Crystal record: AlMg2SbO6 (R3)

This crystal was modelled from ScZn2SbO6 (R3; itself a constructed crystal) by replacing Sc by Al, then replacing Zn by Mg.

Method
PBEsol: plane-wave DFT (VASP), gave the structure
HSE06: hybrid DFT (VASP), relaxed for itself
SevenNet-l3i5+D3(BJ): machine-learned potential, relaxed for itself

Computing times, on virtual CPUs of a shared Intel Xeon server
Method | k-points | One run
PBEsol (VASP) | 6×6×6 | not given
r2SCAN (GPAW) | 6×6×6 | 7 min on 8 CPUs
TASK (GPAW) | 6×6×6 | 2.7 min on 4 CPUs
DD-r2SCANH (VASP) | 3×3×3 | not given
HSE06 (VASP) | 3×3×3 | not given
SevenNet-l3i5+D3(BJ) | n/a | under 1 s on 1 CPU
One run is the wall time to compute the 10-atom cell from scratch, at fixed geometry with those k-points, plus any analysis of its bands, orbitals and charges, which differs between methods. One run of DD-r2SCANH (VASP) leaves out the run for its permittivity. Semilocal runs correct the energies, forces and stresses of HSE06 (VASP) for a coarse k-mesh, and a single run's time leaves them out.

Spin-orbit coupling is left out of the properties listed below, though the crystal holds Sb. The HSE06 k-mesh is coarse, which can put its gap about 0.05 eV off.

Structure
The crystal is trigonal (R3). Its primitive cell in POSCAR format:
AlMg2SbO6
1.0
2.5447 1.4692 4.4965
-2.5447 1.4692 4.4965
0 -2.9384 4.4965
O Al Mg Sb
6 1 2 1
Direct
0.5749 0.9056 0.1634
0.9056 0.1634 0.5749
0.1634 0.5749 0.9056
0.4157 0.0637 0.6726
0.0637 0.6726 0.4157
0.6726 0.4157 0.0637
0.784 0.784 0.784
0.9958 0.9958 0.9958
0.496 0.496 0.496
0.2863 0.2863 0.2863

Properties
Property | PBEsol | HSE06 | SevenNet-l3i5+D3(BJ)
Band gap (eV) | 3.22 | 5.22 | n/a
Formation energy (eV/atom) | −2.475 | −2.470 | −2.456
Volume per atom (Å³) | 10.09 | 9.98 | 10.11
Mean static permittivity | 10.6 | n/a | n/a
Bulk modulus (GPa) | 186 | n/a | 182

In PBEsol the gap is indirect; the valence edge is mainly O p; the conduction edge is mainly O p, Sb s and O s.

Stability
At 0 K, PBEsol finds no imaginary vibration at the zone centre.